Relaxed structures: amorphous Zr41Ta31Nb28 oxide

A learned potential made each cell by melting and quenching, and DFT then relaxed it at 0 K.

A cell of the glass, with its volume free (Nb9O69Ta9Zr12), relaxed in r2SCAN+rVV10:
99
Lattice="10.8649 0 0 0 10.8649 0 0 0 10.8649" pbc="T T T"
O 6.132 3.518 0.031
O 2.111 2.615 0.208
O 5.918 8.468 0.237
Nb 7.823 4.431 0.31
Nb 2.147 6.238 0.3
O 4.994 1.255 0.382
O 10.143 9.517 0.579
Zr 4.222 3.214 0.822
O 9.843 1.8 0.908
Ta 0.838 1.649 1.231
O 9.293 5.316 1.202
O 7.951 10.2 1.163
O 2.145 8.262 1.326
Zr 4.225 8.822 1.274
O 1.635 10.856 1.411
Ta 6.461 0.555 1.513
O 8.529 7.675 1.786
O 4.634 4.762 2.104
O 1.7 5.968 2.076
O 7.475 4.184 2.319
O 5.35 10.176 2.339
Ta 9.546 9.422 2.527
O 4.489 2.224 2.693
O 4.048 7.317 2.664
O 7.361 1.543 2.75
Nb 8.332 5.991 2.767
O 1.016 2.421 2.889
O 0.08 8.163 2.871
O 10.441 0.039 3.242
Ta 1.901 7.715 3.282
O 6.522 6.465 3.393
O 2.94 9.399 3.393
Ta 4.592 5.767 3.646
O 8.069 9.48 3.689
Zr 8.034 2.938 4.065
O 9.143 4.727 4.098
O 8.964 7.095 4.286
O 3.485 4.099 4.362
Nb 4.298 2.215 4.535
O 2.807 6.403 4.526
O 2.818 1.03 4.639
Zr 0.488 1.394 4.593
O 6.231 3.042 4.817
Zr 7.126 8.229 4.914
O 5.106 8.576 4.928
Nb 3.957 10.033 4.894
O 5.244 0.518 4.965
O 1.242 8.475 5.047
O 9.521 2.076 5.133
O 0.387 5.706 5.284
O 1.228 3.1 5.489
O 5.377 5.526 5.477
Ta 1.989 4.756 5.579
Ta 9.331 5.809 5.797
O 0.802 0.209 6.273
O 8.062 4.224 6.297
O 7.812 6.872 6.432
O 7.502 9.494 6.362
O 4.476 3.011 6.521
O 3.135 9.769 6.595
Nb 5.908 4.175 6.66
O 10.178 7.497 6.838
Nb 0.924 8.853 6.814
O 2.402 4.716 7.398
O 10.067 5.046 7.565
O 1.577 7.31 7.705
Zr 8.501 8.557 7.722
O 10.31 9.742 7.751
Zr 9.115 3.156 7.868
O 6.912 2.713 8.039
Ta 0.555 0.785 8.11
O 0.379 2.748 8.171
O 5.549 5.202 8.196
O 2.394 1.331 8.411
O 4.427 8.322 8.434
O 5.21 0.294 8.507
O 9.39 1.204 8.451
Ta 3.7 9.988 8.531
O 1.685 9.778 8.587
Nb 0.109 6.44 8.675
O 7.015 7.665 8.855
Zr 2.274 3.404 8.991
Nb 5.838 1.865 9.359
O 4.253 2.824 9.381
Zr 5.388 6.783 9.443
O 9.468 7.201 9.419
O 8.287 9.692 9.451
O 8.784 3.812 9.696
O 0.945 5.087 9.782
O 0.395 0.481 10.067
O 1.018 7.508 10.183
Zr 9.159 0.38 10.404
O 3.39 9.858 10.441
O 7.294 1.246 10.545
O 3.255 4.746 10.534
Zr 1.26 9.523 10.747
O 7.007 6.073 10.833
O 3.822 7.112 10.805
Zr 7.88 8.201 10.77

A cell of the glass, with its volume free (Nb8O71Ta10Zr13), relaxed in r2SCAN+rVV10:
102
Lattice="10.945 0 0 0 10.945 0 0 0 10.945" pbc="T T T"
O 1.214 0.226 0.121
O 7.865 6.142 0.234
O 1.114 3.462 0.465
Ta 5.836 5.972 0.485
Zr 10.129 2.526 0.582
O 3.696 10.478 0.898
Nb 2.46 4.737 1.208
O 6.753 0.316 1.253
O 0.737 8.86 1.316
O 9.682 4.337 1.389
O 4.224 5.211 1.353
O 10.114 6.974 1.546
Nb 4.929 0.958 1.639
O 9.233 9.791 1.577
O 1.604 6.326 1.711
O 5.352 2.714 1.985
O 6.848 5.014 2.031
Zr 2.043 10.3 1.997
O 2.815 1.522 2.132
O 5.574 7.348 2.113
Ta 8.749 5.695 2.208
O 8.409 2.006 2.256
O 10.852 2.121 2.489
Ta 8.203 10.916 2.555
O 2.166 4.008 2.932
Ta 0.599 7.546 2.963
O 2.255 8.715 3.289
O 4.941 0.28 3.371
Ta 1.611 2.23 3.423
Zr 6.312 3.607 3.512
O 7.925 7.114 3.484
O 1.15 0.234 3.664
O 8.432 4.243 3.737
O 7.204 9.864 3.729
O 10.208 6.118 3.779
Nb 9.308 2.551 3.944
Nb 5.876 7.241 3.901
O 10.297 8.717 3.913
O 9.381 0.548 4.072
O 7.153 1.986 4.529
O 0.08 3.416 4.509
O 4.501 3.455 4.498
O 6.029 5.433 4.495
O 3.991 6.613 4.611
O 1.345 6.928 4.684
O 5.033 8.719 4.826
Nb 9.116 7.563 5.071
Zr 5.742 10.608 5.093
O 2.259 2.07 5.204
Zr 10.877 10.411 5.242
Zr 2.928 8.384 5.405
Zr 0.474 5.189 5.475
Nb 4.245 4.924 5.608
O 2.412 4.967 5.836
O 7.22 7.452 5.77
O 3.676 10.581 5.816
O 9.013 2.628 5.934
O 1.29 9.322 5.976
O 9.314 9.218 6.132
O 5.355 1.39 6.25
O 9.893 6.405 6.27
Ta 3.432 1.453 6.515
O 6.475 3.802 6.537
O 7.355 10.92 6.462
O 10.917 1.014 6.556
Ta 7.224 2.082 6.667
O 3.882 3.369 7.222
O 5.07 5.825 7.223
O 0.554 3.877 7.342
O 3.013 7.733 7.353
Nb 10.233 2.4 7.601
Ta 6.642 7.191 7.57
O 5.447 8.507 7.828
Ta 8.475 10.07 7.899
O 2.505 1.096 8.056
O 8.557 1.38 8.113
O 8.962 3.938 8.076
O 8.106 8.196 8.213
Zr 5.428 4.059 8.376
O 6.33 2.258 8.514
O 7.168 5.646 8.657
O 10.091 10.368 8.722
Nb 3.69 8.251 9.02
O 3.787 10.069 9.112
Zr 1.487 3.837 9.318
O 7.266 10.419 9.338
O 10.888 2.396 9.428
Ta 8.646 4.861 9.663
O 10.47 5.363 9.83
O 3.081 2.841 9.864
Zr 3.074 0.77 10.042
O 2.159 8.061 10.049
O 10.23 8.221 10.046
Zr 7.189 1.245 10.16
O 4.999 7.17 10.172
O 2.159 5.475 10.253
O 5.686 4.451 10.352
O 8.294 3.195 10.511
O 5.065 1.247 10.585
Zr 0.546 6.999 10.772
Zr 10.4 10.044 10.776
O 9.18 0.822 10.915

A cell of the glass, with its volume free (Nb9O69Ta9Zr12), relaxed in r2SCAN+rVV10:
99
Lattice="10.9272 0 0 0 10.9272 0 0 0 10.9272" pbc="T T T"
Zr 2.892 6.446 0.113
O 9.349 5.066 0.191
Ta 6.303 7.139 0.226
Nb 9.833 6.803 0.435
O 10.089 0.835 0.514
O 7.681 1.762 0.461
Zr 7.671 3.786 0.717
Zr 5.835 0.889 0.784
O 1.49 10.405 0.813
O 8.043 7.418 0.893
O 5.546 2.85 0.977
O 3.566 4.739 1.01
O 0.779 6.733 0.998
Nb 0.065 2.98 1.217
O 6.358 5.325 1.291
O 10.139 8.96 1.299
O 7.298 10.339 1.448
O 5.242 7.627 1.755
O 9.313 3.193 1.904
Ta 10.775 10.536 1.896
O 1.146 4.253 2.093
O 2.758 7.044 2.144
O 0.986 1.659 2.206
Ta 4.898 4.299 2.199
O 9.88 6.131 2.538
O 5.761 0.732 2.856
Nb 1.039 6.499 3.031
O 9.389 0.405 3.246
O 4.078 2.775 3.211
O 3.626 9.426 3.26
Ta 7.523 10.524 3.28
O 6.573 3.588 3.37
Nb 4.204 7.634 3.398
O 0.855 9.947 3.436
O 4.274 5.464 3.64
Zr 1.929 2.975 3.686
O 8.535 8.93 3.67
O 7.289 6.34 3.776
Ta 9.009 7.133 3.878
O 0.044 7.599 4.137
Nb 5.641 2.056 4.35
O 0.064 2.768 4.442
O 1.218 5.074 4.359
O 2.485 7.307 4.428
O 6.228 9.519 4.402
O 2.366 1.039 4.457
Nb 2.341 10.188 4.517
O 7.409 1.119 4.674
Zr 9.482 1.555 5.137
Zr 7.236 4.784 5.089
O 4.916 7.283 5.246
O 8.662 3.432 5.407
O 2.918 3.586 5.429
O 9.196 5.97 5.415
O 5.723 3.545 5.682
Zr 3.001 5.647 5.675
O 4.635 1.41 5.807
Zr 10.591 4.38 5.841
O 3.894 9.637 5.809
Ta 5.897 8.801 6.111
O 1.451 9.753 6.252
O 9.833 0.061 6.364
O 7.501 7.942 6.561
O 10.651 2.645 6.874
O 1.246 5.102 6.868
Ta 4.072 2.917 6.979
O 7.161 5.411 7.099
O 2.497 7.12 7.1
O 4.189 4.94 7.218
O 10.107 7.932 7.213
Ta 2.917 8.93 7.303
O 6.223 10.324 7.31
O 9.845 5.345 7.784
Nb 8.544 6.736 7.811
O 4.798 8.351 7.836
Zr 10.583 9.826 7.763
O 2.54 2.39 7.927
Zr 0.709 6.579 8.183
O 5.252 2.987 8.426
O 3.506 10.455 8.429
Zr 0.642 2.208 8.58
Zr 5.864 4.939 8.653
O 1.403 8.799 8.679
O 0.943 0.257 9.043
O 9.375 1.808 8.994
Nb 5.383 10.046 8.99
O 9.146 9.948 9.181
O 7.339 6.751 9.269
O 10.027 7.197 9.55
O 1.738 5.811 9.628
O 6.652 0.335 9.731
O 7.209 4.101 9.796
Nb 8.694 0.618 10.098
O 4.895 6.175 10.1
Ta 2.409 10.133 10.185
O 0.559 3.124 10.333
O 5.934 8.794 10.264
O 3.084 8.443 10.518
O 4.163 0.04 10.69

A cell of the glass, with its volume free (Nb8O71Ta10Zr13), relaxed in r2SCAN+rVV10:
102
Lattice="10.8519 0 0 0 10.8519 0 0 0 10.8519" pbc="T T T"
Zr 6.674 2.155 0.159
O 7.775 5.063 0.288
O 8.733 2.533 0.47
Zr 2.312 3.462 0.543
O 9.419 10.093 0.683
O 2.906 1.186 0.824
O 0.796 7.879 0.838
O 6.743 9.315 0.836
O 5.568 3.708 0.885
Ta 5.848 5.561 0.884
Zr 10.202 1.121 0.952
O 4.071 6.243 0.987
O 0.389 3.052 1.072
O 1.414 5.517 1.13
Zr 9.492 4.33 1.229
O 2.903 9.218 1.313
Ta 9.791 8.428 1.458
Zr 2.611 7.284 1.917
O 7.171 0.996 1.998
O 0.91 0.49 2.136
O 9.489 6.362 2.082
O 3.298 3.665 2.293
Ta 2.848 10.833 2.293
O 6.517 6.174 2.505
O 4.852 10.375 2.535
Ta 6.649 10.047 2.637
O 8.197 8.541 2.666
O 8.485 3.75 2.926
O 10.686 9.178 2.939
O 9.573 1.205 3.2
O 1.377 6.889 3.522
O 3.797 7.744 3.545
O 3.357 1.346 3.633
Zr 8.156 6.681 3.594
O 5.908 2.656 3.74
Ta 7.85 2.189 3.793
Ta 4.09 3.108 3.906
Nb 0.076 10.822 3.994
O 2.002 10.188 4.064
O 6.288 8.801 4.246
O 7.351 0.22 4.3
O 1.76 4.34 4.664
O 9.904 5.757 4.655
O 4.484 4.788 4.763
Nb 0.906 6.05 5.015
O 0.936 1.579 5.069
O 7.294 5.287 5.058
Ta 4.54 8.459 5.062
O 4.702 10.504 5.193
O 10.001 10 5.321
O 8.459 7.558 5.504
O 8.192 2.573 5.574
Zr 2.894 0.391 5.711
O 3.454 2.435 5.785
Nb 6.619 10.444 6.002
Nb 5.74 5.221 6.117
O 0.38 7.902 6.145
Ta 1.314 3.138 6.181
O 4.805 6.926 6.16
O 3.05 8.988 6.218
Zr 8.885 5.392 6.512
O 2.151 6.348 6.49
O 10.8 4.368 6.566
Nb 9.472 8.583 6.713
O 5.916 3.515 6.772
O 5.781 8.966 6.836
O 1.32 10.472 6.811
O 8.173 9.989 6.943
O 6.255 1.058 7.009
O 2.661 3.993 7.374
O 6.96 6.197 7.502
Ta 1.737 8.664 7.62
O 1.302 1.938 7.694
O 9.526 1.355 7.76
Zr 7.714 2.346 7.778
O 9.438 6.828 7.807
O 3.789 0.796 7.853
Zr 4.328 2.733 7.952
O 8.434 4.22 8.116
O 4.591 5.376 8.177
Nb 2.735 5.75 8.2
O 10.566 9.382 8.202
Nb 0.187 0.501 8.286
Zr 5.457 7.557 8.293
O 3.399 7.643 8.393
O 1.109 7.079 8.781
O 7.404 8.404 9.049
O 6.162 2.793 9.132
O 2.111 9.867 9.102
O 4.988 9.451 9.331
Zr 8.177 6.246 9.448
O 7.678 0.713 9.544
Zr 3.55 0.27 9.813
O 3.389 2.594 9.755
O 2.003 4.947 9.778
Ta 6.723 9.961 9.947
O 0.356 0.909 10.094
O 6.136 6.545 10.085
O 10.081 5.055 10.17
Nb 0.522 6.372 10.458
O 9.527 7.448 10.531
O 5.413 0.593 10.697

A cell of the glass, with its volume free (Nb9O69Ta9Zr12), relaxed in r2SCAN+rVV10:
99
Lattice="11.0906 0 0 0 11.0906 0 0 0 11.0906" pbc="T T T"
Zr 7.544 2.532 0.041
O 8.263 4.326 0.029
Nb 2.451 8.765 0.51
O 10.734 2.667 0.562
O 6.051 5.708 0.63
O 3.435 4.283 0.743
O 10.612 10.939 0.856
Zr 1.454 3.663 1.134
O 4.05 1.529 1.182
O 8.674 6.986 1.388
Nb 4.492 5.737 1.53
O 3.494 7.307 1.54
O 5.521 9.613 1.468
O 8.197 9.891 1.491
O 8.506 1.665 1.573
Nb 9.882 8.99 1.694
O 2.818 10.013 1.939
Ta 10.286 1.485 2.118
O 0.641 8.737 2.136
O 1.32 1.954 2.313
O 1.025 5.013 2.516
O 6.107 7.244 2.769
Zr 3.008 0.819 2.91
O 7.443 4.717 3.089
Nb 7.89 6.503 3.099
Ta 5.26 8.975 3.187
O 9.973 10.881 3.181
O 4.495 5.088 3.281
O 9.073 8.348 3.429
O 9.953 2.654 3.579
O 4.82 10.961 3.738
Zr 1.781 9.054 3.912
O 4.156 2.229 4.044
O 9.589 5.492 3.971
O 3.68 8.442 4.068
Ta 0.432 5.538 4.203
Ta 8.484 10.141 4.172
O 1.871 11.012 4.206
O 7.448 0.726 4.322
O 0.628 7.303 4.305
O 6.724 9.322 4.314
Zr 8.514 3.662 4.588
Ta 5.671 1.223 4.845
O 6.323 3.085 4.894
Zr 4.458 4.172 5.016
O 7.403 6.873 4.996
O 2.22 5.153 5.156
O 9.354 9.896 5.727
O 10.995 4.311 5.768
O 1.439 9.039 5.942
O 3.094 3.124 6.214
O 8.76 2.435 6.331
O 8.196 4.822 6.316
O 4.952 0.955 6.588
O 5.285 5.166 6.586
Nb 1.485 4.215 6.735
Nb 7.228 6.546 6.784
O 7.471 11.071 7.218
O 5.839 7.72 7.302
O 8.521 7.669 7.476
O 2.073 0.08 7.708
Zr 3.203 1.638 7.651
Ta 1.588 9.335 7.701
Zr 8.763 9.666 7.667
O 6.351 2.906 7.8
Nb 8.246 3.425 7.756
O 1.247 2.622 7.893
O 3.351 8.673 8.028
O 1.418 5.395 8.114
O 10.735 10.018 8.146
O 0.689 7.762 8.413
Zr 6.379 0.845 8.59
O 9.982 3.739 8.638
Zr 5.219 4.619 8.6
O 7.269 5.327 8.623
O 3.637 3.441 8.78
Ta 4.955 8.2 8.942
O 5.894 9.925 9.039
O 4.309 1.055 9.289
O 8.093 2.041 9.264
O 4.576 6.356 9.362
O 10.666 1.097 9.593
Nb 0.213 2.795 9.59
Ta 0.488 6.365 9.627
O 8.659 10.186 9.695
O 9.746 6.335 9.773
Ta 10.611 10.307 10.122
O 6.697 7.897 10.228
O 1.403 9.758 10.211
O 2.044 2.331 10.533
O 5.662 3.33 10.456
O 0.74 4.562 10.503
Zr 7.912 6.201 10.62
O 3.918 8.864 10.56
O 6.5 0.708 10.729
Nb 3.993 2.371 10.666
O 1.451 7.164 11.011
O 10.158 8.58 10.983
Zr 6.842 9.827 11.059

A cell of the glass, with its volume free (Nb8O71Ta10Zr13), relaxed in r2SCAN+rVV10:
102
Lattice="11.029 0 0 0 11.029 0 0 0 11.029" pbc="T T T"
O 5.858 9.777 0.008
O 4.288 6.325 0.063
O 3.897 1.002 0.168
O 10.262 6.701 0.292
Ta 4.567 8.219 0.348
O 7.052 0.987 0.704
Ta 0.1 10.537 0.664
O 9.657 2.402 0.888
Zr 7.569 3.102 0.894
Nb 7.875 10.295 0.882
O 1.542 2.833 1.274
O 1.119 9.064 1.323
O 6.021 4.476 1.366
O 8.708 4.893 1.394
Zr 2.411 4.673 1.452
O 6.031 7.585 1.515
O 1.981 6.642 1.573
O 3.667 8.76 1.848
O 9.68 9.865 1.813
O 0.599 0.598 2.223
O 0.364 4.675 2.366
Zr 10.819 2.553 2.55
Nb 9.842 5.801 2.626
O 8.622 7.358 2.607
O 7.495 9.64 2.622
O 6.98 2.818 2.832
O 3.855 4.319 2.864
Zr 2.067 8.07 3.079
Ta 6.729 7.756 3.2
O 9.158 1.721 3.309
Ta 5.679 4.266 3.256
O 10.961 7.555 3.326
Ta 9.619 8.974 3.543
O 3.297 0.822 3.652
O 6.419 5.933 3.72
O 6.125 0.558 4.117
Zr 1.5 0.33 4.234
O 5.407 8.627 4.151
O 9.508 5.125 4.274
O 3.018 6.813 4.304
O 2.491 9.556 4.319
O 0.767 2.396 4.386
O 10.869 10.008 4.371
Zr 4.54 10.472 4.41
Ta 7.614 1.717 4.516
O 8.281 8.467 4.845
O 6.127 3.271 4.949
O 2.179 4.5 4.95
O 8.501 0.16 5.329
O 8.798 2.866 5.608
Nb 3.312 5.905 5.916
Nb 1.669 3.092 5.968
O 4.931 5.12 5.955
O 1.884 1.06 6.146
O 8.043 6.245 6.278
O 3.666 2.745 6.413
Zr 9.178 4.519 6.41
O 4.138 10.481 6.404
O 6.76 1.62 6.576
O 10.475 7.663 6.679
Ta 8.588 7.911 6.724
O 0.152 3.83 6.9
Nb 5.779 3.41 6.964
O 3.478 7.439 6.976
Zr 8.154 0.307 7.25
O 7.174 9.24 7.258
Nb 3.554 1.047 7.427
O 7.376 4.084 7.451
O 2.289 4.983 7.471
O 1.72 9.682 7.704
O 9.645 9.823 7.672
Ta 0.153 8.848 8.15
Zr 3.598 8.954 8.243
O 5.097 1.977 8.296
O 9.369 1.523 8.374
O 4.97 4.548 8.543
O 9.939 5.345 8.456
O 2.314 1.682 8.624
Ta 0.816 5.04 8.666
O 8.352 7.518 8.707
O 0.844 7.09 8.768
O 4.243 10.774 8.867
O 7.146 10.866 9.145
O 5.344 8.099 9.202
Nb 7.018 8.928 9.235
O 0.462 3.287 9.54
Ta 10.038 2.127 9.994
Zr 5.552 0.924 10.128
O 8.779 3.636 10.062
O 0.112 9.219 10.055
O 6.884 5.754 10.247
Zr 8.842 5.752 10.198
O 2.954 8.47 10.163
Nb 5.251 4.777 10.331
O 6.14 2.937 10.434
O 1.532 5.379 10.419
O 0.67 0.94 10.537
Zr 2.434 2.117 10.622
O 8.123 8.77 10.825
O 9.404 0.144 10.869
Zr 1.085 7.424 10.911
O 3.556 3.807 10.961
